Relaxed structures from a DFT study of these cases:
- MoOF4 adsorbed on a full inhibitor layer of aniline (bound by aniline → C6H6N* + ½ H2; 4.5 per nm²) on bare TiN(100)
- the reaction MoOF4 → MoOF3* + F* at a full inhibitor layer of aniline (bound by aniline → C6H6N* + ½ H2; 4.5 per nm²) on bare TiN(100)
- the reaction [C6H6N]* + MoOF4 → F* + [C6H6N]MoOF3* at a full inhibitor layer of aniline (bound by aniline → C6H6N* + ½ H2; 4.5 per nm²) on bare TiN(100)
- MoOF4 adsorbed on a full inhibitor layer of aniline (bound by aniline → C6H6N* + ½ H2; 4.5 per nm²), less one molecule per cell, on bare TiN(100)
- the reaction MoOF4 → MoOF3* + F* at a full inhibitor layer of aniline (bound by aniline → C6H6N* + ½ H2; 4.5 per nm²), less one molecule per cell, on bare TiN(100)

They can include metastable forms and reference structures, such as a clean host or a free molecule. Learned potentials proposed many of the starting structures, and made any amorphous part.

A slab (C42FH42N87Ti80), relaxed in r2SCAN+rVV10 with the first 80 atoms held:
252
Lattice="13.3585 0 0 0 13.3585 0 0 0 30" pbc="T T F"
N 0 0 6
N 6.679 0 6
Ti 4.676 0.668 6
Ti 11.355 0.668 6
N 2.672 1.336 6
N 9.351 1.336 6
Ti 0.668 2.004 6
Ti 7.347 2.004 6
N 5.343 2.672 6
N 12.023 2.672 6
Ti 3.34 3.34 6
Ti 10.019 3.34 6
N 1.336 4.008 6
N 8.015 4.008 6
Ti 6.011 4.676 6
Ti 12.691 4.676 6
N 4.008 5.343 6
N 10.687 5.343 6
Ti 2.004 6.011 6
Ti 8.683 6.011 6
N 0 6.679 6
N 6.679 6.679 6
Ti 4.676 7.347 6
Ti 11.355 7.347 6
N 2.672 8.015 6
N 9.351 8.015 6
Ti 0.668 8.683 6
Ti 7.347 8.683 6
N 5.343 9.351 6
N 12.023 9.351 6
Ti 3.34 10.019 6
Ti 10.019 10.019 6
N 1.336 10.687 6
N 8.015 10.687 6
Ti 6.011 11.355 6
Ti 12.691 11.355 6
N 4.008 12.023 6
N 10.687 12.023 6
Ti 2.004 12.691 6
Ti 8.683 12.691 6
Ti 0 0 8.112
Ti 6.679 0 8.112
N 4.676 0.668 8.112
N 11.355 0.668 8.112
Ti 2.672 1.336 8.112
Ti 9.351 1.336 8.112
N 0.668 2.004 8.112
N 7.347 2.004 8.112
Ti 5.343 2.672 8.112
Ti 12.023 2.672 8.112
N 3.34 3.34 8.112
N 10.019 3.34 8.112
Ti 1.336 4.008 8.112
Ti 8.015 4.008 8.112
N 6.011 4.676 8.112
N 12.691 4.676 8.112
Ti 4.008 5.343 8.112
Ti 10.687 5.343 8.112
N 2.004 6.011 8.112
N 8.683 6.011 8.112
Ti 0 6.679 8.112
Ti 6.679 6.679 8.112
N 4.676 7.347 8.112
N 11.355 7.347 8.112
Ti 2.672 8.015 8.112
Ti 9.351 8.015 8.112
N 0.668 8.683 8.112
N 7.347 8.683 8.112
Ti 5.343 9.351 8.112
Ti 12.023 9.351 8.112
N 3.34 10.019 8.112
N 10.019 10.019 8.112
Ti 1.336 10.687 8.112
Ti 8.015 10.687 8.112
N 6.011 11.355 8.112
N 12.691 11.355 8.112
Ti 4.008 12.023 8.112
Ti 10.687 12.023 8.112
N 2.004 12.691 8.112
N 8.683 12.691 8.112
Ti 4.712 0.644 10.213
Ti 11.386 0.677 10.23
N 2.673 1.337 10.249
N 9.356 1.32 10.245
Ti 0.634 1.993 10.225
Ti 7.354 2.01 10.226
N 5.344 2.674 10.235
Ti 10.017 3.332 10.219
Ti 3.339 3.352 10.236
N 1.334 4.007 10.245
N 8.021 3.998 10.249
Ti 6.039 4.692 10.225
Ti 12.689 4.659 10.226
N 4.005 5.346 10.244
N 10.674 5.34 10.236
Ti 1.984 6.031 10.235
Ti 8.638 5.995 10.225
Ti 4.699 7.328 10.229
Ti 11.364 7.349 10.189
N 2.68 8.018 10.236
N 9.343 8.007 10.24
Ti 0.673 8.709 10.204
Ti 7.343 8.69 10.235
N 5.338 9.356 10.244
Ti 3.326 10.031 10.228
Ti 10.01 10.022 10.244
N 1.345 10.693 10.247
Ti 6.048 11.361 10.228
Ti 12.721 11.353 10.237
N 4.011 12.024 10.242
Ti 1.972 12.688 10.218
Ti 8.647 12.673 10.231
N 6.686 0.002 10.259
N 12.018 2.673 10.273
N 6.678 6.687 10.259
N 13.354 6.685 10.271
N 12.021 9.352 10.272
N 8.021 10.678 10.264
N 10.69 12.024 10.254
N 13.356 13.355 10.261
Ti 9.346 1.334 12.235
Ti 2.681 1.35 12.227
Ti 5.35 2.66 12.22
Ti 1.33 4.034 12.24
Ti 10.683 5.332 12.23
N 11.265 7.3 12.169
Ti 9.348 8.015 12.244
N 0.734 8.712 12.23
Ti 5.345 9.354 12.236
Ti 10.691 11.994 12.238
N 4.661 0.679 12.305
N 11.334 0.662 12.328
N 0.682 2.013 12.342
N 7.358 2.007 12.311
N 10.026 3.331 12.308
N 6.012 4.671 12.302
N 12.689 4.704 12.343
Ti 3.987 5.341 12.255
N 8.682 6.007 12.331
N 4.653 7.348 12.339
Ti 2.659 8.008 12.257
N 7.344 8.674 12.348
N 3.37 10.029 12.324
N 6.005 11.343 12.339
N 12.688 11.341 12.338
Ti 4.012 12.052 12.255
N 2.021 12.706 12.319
N 3.34 3.341 12.39
N 1.985 6.021 12.397
Ti 13.322 6.728 12.38
Ti 12.073 9.269 12.376
N 10.046 10.004 12.363
N 8.699 12.697 12.354
Ti 12.025 2.679 12.53
Ti 8.034 3.994 12.526
Ti 6.656 6.66 12.497
Ti 1.379 10.694 12.475
Ti 8.008 10.673 12.54
Ti 6.656 13.353 12.527
Ti 13.345 13.355 12.495
N 12.573 7.919 14.085
F 12.046 2.777 14.345
H 4.981 4.538 14.263
H 3.138 8.597 14.315
N 13.302 0.092 14.489
N 6.43 0.208 14.468
H 9.714 1.913 14.461
N 8.036 3.997 14.476
N 6.547 6.683 14.506
N 1.345 10.592 14.451
N 8.067 10.758 14.513
H 11.618 11.353 14.531
H 4.31 11.876 14.48
H 5.867 9.21 14.65
H 13.343 8.232 14.675
H 0.494 0.896 14.78
H 7.623 4.878 14.785
H 10.364 9.198 14.816
H 0.778 11.345 14.833
H 8.848 11.348 14.794
H 7.207 0.722 14.884
H 7.143 7.403 14.903
C 11.53 7.392 14.881
H 12.413 5.44 15.116
C 2.358 8.479 15.072
C 4.231 12.746 15.139
C 4.923 5.022 15.232
C 10.407 8.177 15.179
C 5.349 0.228 15.313
C 11.561 6.072 15.349
C 9.155 2.051 15.385
C 1.521 9.584 15.35
C 8.333 3.183 15.532
C 5.755 6.134 15.484
C 6.026 9.868 15.505
C 11.71 11.885 15.476
H 3.021 6.533 15.649
C 7.181 10.669 15.56
C 12.596 12.984 15.562
C 2.374 7.362 15.896
H 2.325 12.126 15.862
H 3.569 3.557 16
C 9.394 7.69 16
C 3.144 12.814 16.003
C 10.534 5.58 16.15
C 4.17 4.429 16.237
H 10.077 0.363 16.302
H 8.57 8.347 16.264
C 5.325 1.104 16.414
C 9.431 1.216 16.455
H 10.579 4.556 16.503
C 9.459 6.393 16.493
H 4.252 9.202 16.5
H 10.411 10.533 16.515
H 6.18 1.746 16.58
C 0.816 9.56 16.575
C 5.131 9.829 16.567
C 11.065 11.392 16.605
C 7.404 11.399 16.746
C 12.765 0.208 16.84
C 7.841 3.456 16.827
C 5.781 6.616 16.812
H 0.202 10.413 16.838
H 8.279 12.037 16.806
H 0.056 1.072 16.927
H 7.191 4.312 16.968
C 1.591 7.317 17.042
H 6.401 7.473 17.048
C 3.133 0.345 17.069
H 8.673 6.012 17.133
C 4.246 1.157 17.275
C 0.844 8.443 17.391
C 4.207 4.924 17.533
H 2.291 0.366 17.75
C 8.922 1.49 17.72
H 1.596 6.437 17.671
C 5.356 10.577 17.715
C 5.02 6.024 17.805
C 6.505 11.36 17.795
C 8.142 2.63 17.897
C 11.267 11.966 17.854
C 12.125 13.062 17.956
H 4.277 1.843 18.115
H 3.619 4.464 18.318
H 0.259 8.444 18.304
H 4.642 10.554 18.529
H 9.15 0.835 18.552
H 10.765 11.569 18.727
H 6.695 11.964 18.676
H 5.06 6.432 18.809
H 12.286 0.177 18.917
H 7.741 2.868 18.876

A molecule (C6F3H6MoNO), relaxed in r2SCAN+rVV10:
18
C6F3H6MoNO
N -0.237 1.131 -0.845
C 0.343 0.057 -0.196
C 1.713 -0.2 -0.37
C 2.314 -1.256 0.29
C 1.565 -2.075 1.131
C 0.206 -1.83 1.3
C -0.411 -0.781 0.642
H 0.393 1.575 -1.505
H 2.295 0.443 -1.021
H 3.371 -1.443 0.149
H 2.037 -2.903 1.644
H -0.383 -2.472 1.942
H -1.473 -0.614 0.76
Mo -2.035 1.917 -0.721
O -2.325 1.845 0.913
F -2.79 0.333 -1.349
F -3.471 2.811 -1.515
F -1.114 3.464 -1.249

A slab (C42F4H42MoN87OTi80), relaxed in r2SCAN+rVV10 with the first 80 atoms held:
257
Lattice="13.3585 0 0 0 13.3585 0 0 0 27.5" pbc="T T F"
N 0 0 6
N 6.679 0 6
Ti 4.676 0.668 6
Ti 11.355 0.668 6
N 2.672 1.336 6
N 9.351 1.336 6
Ti 0.668 2.004 6
Ti 7.347 2.004 6
N 5.343 2.672 6
N 12.023 2.672 6
Ti 3.34 3.34 6
Ti 10.019 3.34 6
N 1.336 4.008 6
N 8.015 4.008 6
Ti 6.011 4.676 6
Ti 12.691 4.676 6
N 4.008 5.343 6
N 10.687 5.343 6
Ti 2.004 6.011 6
Ti 8.683 6.011 6
N 0 6.679 6
N 6.679 6.679 6
Ti 4.676 7.347 6
Ti 11.355 7.347 6
N 2.672 8.015 6
N 9.351 8.015 6
Ti 0.668 8.683 6
Ti 7.347 8.683 6
N 5.343 9.351 6
N 12.023 9.351 6
Ti 3.34 10.019 6
Ti 10.019 10.019 6
N 1.336 10.687 6
N 8.015 10.687 6
Ti 6.011 11.355 6
Ti 12.691 11.355 6
N 4.008 12.023 6
N 10.687 12.023 6
Ti 2.004 12.691 6
Ti 8.683 12.691 6
Ti 0 0 8.112
Ti 6.679 0 8.112
N 4.676 0.668 8.112
N 11.355 0.668 8.112
Ti 2.672 1.336 8.112
Ti 9.351 1.336 8.112
N 0.668 2.004 8.112
N 7.347 2.004 8.112
Ti 5.343 2.672 8.112
Ti 12.023 2.672 8.112
N 3.34 3.34 8.112
N 10.019 3.34 8.112
Ti 1.336 4.008 8.112
Ti 8.015 4.008 8.112
N 6.011 4.676 8.112
N 12.691 4.676 8.112
Ti 4.008 5.343 8.112
Ti 10.687 5.343 8.112
N 2.004 6.011 8.112
N 8.683 6.011 8.112
Ti 0 6.679 8.112
Ti 6.679 6.679 8.112
N 4.676 7.347 8.112
N 11.355 7.347 8.112
Ti 2.672 8.015 8.112
Ti 9.351 8.015 8.112
N 0.668 8.683 8.112
N 7.347 8.683 8.112
Ti 5.343 9.351 8.112
Ti 12.023 9.351 8.112
N 3.34 10.019 8.112
N 10.019 10.019 8.112
Ti 1.336 10.687 8.112
Ti 8.015 10.687 8.112
N 6.011 11.355 8.112
N 12.691 11.355 8.112
Ti 4.008 12.023 8.112
Ti 10.687 12.023 8.112
N 2.004 12.691 8.112
N 8.683 12.691 8.112
Ti 11.36 0.633 10.233
Ti 4.689 0.654 10.225
N 2.677 1.331 10.242
N 9.357 1.329 10.239
Ti 0.682 2.018 10.219
Ti 7.354 1.997 10.232
N 5.341 2.677 10.239
N 12.017 2.676 10.24
Ti 3.312 3.343 10.226
Ti 9.988 3.354 10.22
Ti 6.057 4.688 10.227
Ti 12.733 4.698 10.221
N 4.009 5.342 10.247
N 10.686 5.348 10.244
Ti 1.966 6.003 10.22
Ti 8.638 5.998 10.216
Ti 4.704 7.332 10.217
Ti 11.379 7.347 10.219
N 2.676 8.011 10.237
N 9.355 8.012 10.24
Ti 0.657 8.675 10.235
Ti 7.346 8.684 10.227
N 5.34 9.358 10.239
Ti 3.322 10.033 10.242
Ti 10.011 10.053 10.23
Ti 12.702 11.344 10.23
Ti 6.051 11.372 10.227
N 4.008 12.022 10.249
Ti 1.978 12.693 10.239
Ti 8.663 12.676 10.229
N 6.681 0.006 10.256
N 13.356 0.004 10.256
N 1.339 4.007 10.252
N 8.016 3.999 10.254
N 6.678 6.686 10.257
N 13.357 6.685 10.257
N 12.016 9.353 10.255
N 1.334 10.683 10.262
N 8.019 10.681 10.252
N 10.686 12.023 10.256
Ti 9.351 1.345 12.234
Ti 5.357 2.661 12.217
Ti 12.033 2.667 12.216
Ti 4.005 5.349 12.238
Ti 10.677 5.347 12.23
Ti 2.673 8.024 12.219
Ti 9.335 8.018 12.225
Ti 5.343 9.343 12.227
Ti 3.999 12.025 12.245
N 4.656 0.67 12.328
N 11.345 0.706 12.333
Ti 2.652 1.337 12.274
N 0.661 2.002 12.32
N 7.35 1.999 12.328
N 3.369 3.345 12.321
N 10.038 3.342 12.329
N 6.009 4.676 12.33
N 12.683 4.682 12.334
N 2.022 6.012 12.332
N 8.692 6.015 12.328
N 4.65 7.347 12.328
N 11.322 7.343 12.319
N 0.681 8.673 12.325
N 7.348 8.682 12.328
Ti 12.026 9.325 12.338
N 10.014 9.987 12.292
N 6.009 11.36 12.328
N 12.7 11.353 12.271
N 8.694 12.696 12.321
Ti 13.355 0.019 12.362
N 3.35 10.018 12.388
Ti 1.349 10.701 12.39
Ti 10.686 12.034 12.417
N 2.014 12.695 12.359
Ti 1.369 4.005 12.513
Ti 8.043 4.001 12.528
Ti 6.653 6.67 12.517
Ti 13.338 6.656 12.529
Ti 8.044 10.672 12.535
Ti 6.66 13.347 12.52
H 3.254 1.975 14.27
F 12.157 9.575 14.299
F 13.218 13.166 14.312
H 9.764 1.902 14.378
H 9.594 8.424 14.408
H 2.229 8.561 14.404
O 10.958 11.918 14.359
N 6.617 0.134 14.492
N 1.373 3.881 14.475
N 8.059 3.985 14.492
H 4.925 4.686 14.485
N 6.571 6.815 14.49
N 13.218 6.8 14.481
N 8.142 10.699 14.476
H 5.311 11.158 14.55
H 11.743 4.554 14.636
H 0.288 7.688 14.73
N 1.067 10.954 14.692
H 7.147 0.951 14.794
H 7.59 4.821 14.84
H 7.205 7.543 14.819
H 7.832 11.616 14.796
H 1.486 11.881 14.824
H 0.873 4.643 14.927
C 2.508 1.806 15.05
C 9.276 2.051 15.339
C 1.593 2.842 15.341
Mo 12.399 11.413 15.263
C 4.979 5.22 15.431
C 9.167 8.683 15.376
C 2.144 8.856 15.442
C 8.434 3.168 15.525
C 5.832 6.337 15.546
C 8.498 9.91 15.539
C 5.312 11.692 15.493
C 11.816 5.12 15.562
C 12.569 6.31 15.589
C 5.985 12.927 15.576
C 1.568 10.094 15.726
H 3.449 13.353 15.706
C 2.707 0.75 15.935
H 10.329 0.406 16.212
H 3.036 7.054 16.186
H 9.95 6.912 16.279
C 9.661 1.239 16.398
H 3.689 3.829 16.42
C 2.597 8.011 16.443
C 4.316 4.704 16.537
C 9.447 7.854 16.45
H 4.289 10.132 16.535
C 0.926 2.782 16.582
F 11.792 10.302 16.625
C 4.758 11.104 16.621
H 10.713 3.674 16.683
C 11.249 4.611 16.724
F 12.557 12.656 16.658
C 6.031 0.201 16.834
C 8.009 3.434 16.846
H 0.242 3.58 16.844
C 5.953 6.93 16.822
C 12.672 6.988 16.824
H 6.528 1.161 16.915
H 6.591 7.799 16.936
H 13.192 7.937 16.857
C 8.194 10.301 16.86
H 7.371 4.294 17.025
H 7.707 11.256 17.023
C 2.013 0.696 17.133
C 1.466 10.472 17.071
H 1.033 11.432 17.323
C 1.13 1.728 17.451
C 9.229 1.52 17.688
C 9.105 8.243 17.739
C 4.472 5.283 17.791
C 2.47 8.393 17.773
H 2.194 13.246 17.828
C 8.41 2.63 17.899
C 11.396 5.271 17.937
C 5.296 6.401 17.918
C 8.498 9.482 17.933
C 4.825 11.737 17.857
C 5.46 12.973 17.949
C 12.106 6.469 17.973
C 1.902 9.624 18.079
H 0.591 1.708 18.392
H 9.535 0.89 18.514
H 9.327 7.595 18.577
H 2.809 7.73 18.558
H 3.962 4.867 18.651
H 4.392 11.269 18.733
H 10.956 4.857 18.837
H 5.512 0.131 18.901
H 8.072 2.87 18.901
H 5.429 6.873 18.886
H 12.208 7.018 18.902
H 8.248 9.813 18.935
H 1.796 9.933 19.112

A slab (C42F4H42MoN87OTi80, net moment 1.9 μB), relaxed in r2SCAN+rVV10 with the first 80 atoms held:
257
Lattice="13.3585 0 0 0 13.3585 0 0 0 27.5" pbc="T T F"
N 0 0 6
N 6.679 0 6
Ti 4.676 0.668 6
Ti 11.355 0.668 6
N 2.672 1.336 6
N 9.351 1.336 6
Ti 0.668 2.004 6
Ti 7.347 2.004 6
N 5.343 2.672 6
N 12.023 2.672 6
Ti 3.34 3.34 6
Ti 10.019 3.34 6
N 1.336 4.008 6
N 8.015 4.008 6
Ti 6.011 4.676 6
Ti 12.691 4.676 6
N 4.008 5.343 6
N 10.687 5.343 6
Ti 2.004 6.011 6
Ti 8.683 6.011 6
N 0 6.679 6
N 6.679 6.679 6
Ti 4.676 7.347 6
Ti 11.355 7.347 6
N 2.672 8.015 6
N 9.351 8.015 6
Ti 0.668 8.683 6
Ti 7.347 8.683 6
N 5.343 9.351 6
N 12.023 9.351 6
Ti 3.34 10.019 6
Ti 10.019 10.019 6
N 1.336 10.687 6
N 8.015 10.687 6
Ti 6.011 11.355 6
Ti 12.691 11.355 6
N 4.008 12.023 6
N 10.687 12.023 6
Ti 2.004 12.691 6
Ti 8.683 12.691 6
Ti 0 0 8.112
Ti 6.679 0 8.112
N 4.676 0.668 8.112
N 11.355 0.668 8.112
Ti 2.672 1.336 8.112
Ti 9.351 1.336 8.112
N 0.668 2.004 8.112
N 7.347 2.004 8.112
Ti 5.343 2.672 8.112
Ti 12.023 2.672 8.112
N 3.34 3.34 8.112
N 10.019 3.34 8.112
Ti 1.336 4.008 8.112
Ti 8.015 4.008 8.112
N 6.011 4.676 8.112
N 12.691 4.676 8.112
Ti 4.008 5.343 8.112
Ti 10.687 5.343 8.112
N 2.004 6.011 8.112
N 8.683 6.011 8.112
Ti 0 6.679 8.112
Ti 6.679 6.679 8.112
N 4.676 7.347 8.112
N 11.355 7.347 8.112
Ti 2.672 8.015 8.112
Ti 9.351 8.015 8.112
N 0.668 8.683 8.112
N 7.347 8.683 8.112
Ti 5.343 9.351 8.112
Ti 12.023 9.351 8.112
N 3.34 10.019 8.112
N 10.019 10.019 8.112
Ti 1.336 10.687 8.112
Ti 8.015 10.687 8.112
N 6.011 11.355 8.112
N 12.691 11.355 8.112
Ti 4.008 12.023 8.112
Ti 10.687 12.023 8.112
N 2.004 12.691 8.112
N 8.683 12.691 8.112
Ti 11.36 0.626 10.218
Ti 4.688 0.653 10.226
N 2.677 1.331 10.243
N 9.357 1.33 10.238
Ti 0.682 2.016 10.22
Ti 7.352 1.995 10.231
N 5.341 2.676 10.239
N 12.017 2.673 10.243
Ti 3.312 3.344 10.226
Ti 9.988 3.354 10.222
Ti 6.058 4.688 10.226
Ti 12.734 4.698 10.221
N 4.009 5.342 10.247
N 10.687 5.348 10.244
Ti 1.965 6.005 10.22
Ti 8.639 5.998 10.216
Ti 4.704 7.332 10.218
Ti 11.38 7.347 10.218
N 2.675 8.012 10.238
N 9.356 8.014 10.244
Ti 0.656 8.679 10.234
Ti 7.346 8.684 10.228
N 5.34 9.358 10.239
Ti 3.32 10.033 10.242
Ti 10.014 10.058 10.218
Ti 12.694 11.347 10.231
Ti 6.051 11.373 10.227
N 4.007 12.022 10.249
Ti 1.976 12.69 10.237
Ti 8.67 12.674 10.234
N 6.684 0.005 10.257
N 13.357 0.004 10.258
N 1.339 4.006 10.251
N 8.017 3.998 10.253
N 6.678 6.686 10.256
N 13.356 6.686 10.256
N 12.016 9.352 10.256
N 1.332 10.684 10.268
N 8.019 10.68 10.252
N 10.684 12.023 10.261
Ti 9.352 1.344 12.233
Ti 5.358 2.661 12.217
Ti 12.038 2.673 12.215
Ti 10.678 5.345 12.23
Ti 4.006 5.35 12.237
Ti 2.674 8.026 12.221
Ti 9.334 8.01 12.227
Ti 5.342 9.343 12.227
Ti 3.999 12.024 12.244
N 4.657 0.67 12.329
N 11.344 0.696 12.316
Ti 2.652 1.338 12.276
N 0.661 2.002 12.317
N 7.351 1.997 12.328
N 3.369 3.345 12.318
N 10.04 3.34 12.33
N 6.009 4.675 12.33
N 12.683 4.681 12.335
N 2.024 6.013 12.33
N 8.692 6.016 12.329
N 4.649 7.348 12.329
N 11.322 7.345 12.314
N 0.68 8.675 12.321
N 7.348 8.681 12.328
N 10.019 9.996 12.278
N 6.009 11.362 12.327
N 12.692 11.357 12.253
N 8.698 12.695 12.322
Ti 13.354 0.015 12.389
Ti 12.02 9.332 12.361
N 3.347 10.02 12.387
Ti 1.347 10.698 12.417
N 2.013 12.693 12.353
Ti 1.371 4.007 12.516
Ti 8.044 4 12.531
Ti 6.653 6.67 12.521
Ti 13.338 6.658 12.532
Ti 8.041 10.671 12.528
Ti 6.658 13.348 12.528
Ti 10.684 12.03 12.573
H 3.278 1.991 14.255
F 12.141 9.548 14.27
F 13.252 13.186 14.292
H 9.788 1.906 14.362
H 9.628 8.427 14.388
H 2.274 8.529 14.414
O 10.943 11.93 14.38
N 6.624 0.129 14.494
N 1.38 3.879 14.472
N 8.066 3.976 14.491
H 4.929 4.676 14.487
N 6.571 6.809 14.49
N 13.22 6.804 14.477
N 8.148 10.687 14.465
H 11.764 4.545 14.639
H 5.318 11.151 14.555
H 0.273 7.702 14.722
N 1.103 10.936 14.692
H 7.158 0.943 14.795
H 7.594 4.807 14.847
H 7.208 7.535 14.82
H 7.849 11.606 14.792
H 1.514 11.864 14.831
H 0.88 4.636 14.932
C 2.533 1.81 15.033
C 9.302 2.048 15.327
C 1.612 2.837 15.334
C 4.991 5.205 15.436
C 9.181 8.67 15.353
C 2.182 8.836 15.449
Mo 12.445 11.395 15.36
C 8.453 3.158 15.52
C 8.51 9.893 15.523
C 5.331 11.68 15.502
C 11.836 5.112 15.564
C 5.841 6.324 15.55
C 12.579 6.308 15.589
C 6.005 12.914 15.584
H 3.49 0.003 15.679
C 1.613 10.08 15.722
C 2.745 0.752 15.914
H 10.382 0.413 16.189
H 9.97 6.896 16.246
H 3.051 7.029 16.208
C 9.704 1.236 16.38
H 3.712 3.805 16.43
C 9.462 7.835 16.422
C 4.337 4.682 16.545
C 2.619 7.991 16.458
H 4.314 10.117 16.547
C 0.951 2.767 16.577
C 4.787 11.088 16.632
H 10.746 3.66 16.69
C 11.275 4.601 16.727
F 11.819 10.204 16.677
F 12.6 12.719 16.719
C 6.067 0.182 16.843
C 8.035 3.417 16.844
H 0.26 3.558 16.843
C 5.968 6.912 16.827
C 12.68 6.99 16.82
H 13.185 7.948 16.849
C 8.208 10.278 16.846
H 6.566 1.141 16.924
H 6.604 7.784 16.939
H 7.391 4.272 17.029
H 7.725 11.235 17.015
C 2.056 0.689 17.114
C 1.502 10.462 17.066
H 1.069 11.425 17.312
C 1.165 1.71 17.439
C 9.277 1.512 17.674
C 9.117 8.216 17.712
C 4.5 5.257 17.8
C 2.486 8.38 17.785
H 2.241 13.234 17.803
C 8.449 2.614 17.892
C 11.419 5.265 17.939
C 5.321 6.378 17.926
C 8.513 9.454 17.914
C 4.866 11.716 17.87
C 12.119 6.47 17.97
C 5.504 12.951 17.961
C 1.923 9.615 18.081
H 0.625 1.677 18.378
H 9.597 0.885 18.496
H 9.342 7.564 18.547
H 2.813 7.716 18.575
H 3.997 4.837 18.661
H 4.439 11.247 18.747
H 10.983 4.851 18.84
H 5.567 0.104 18.915
H 8.116 2.849 18.897
H 5.457 6.847 18.894
H 12.217 7.023 18.898
H 8.267 9.781 18.918
H 1.807 9.929 19.112
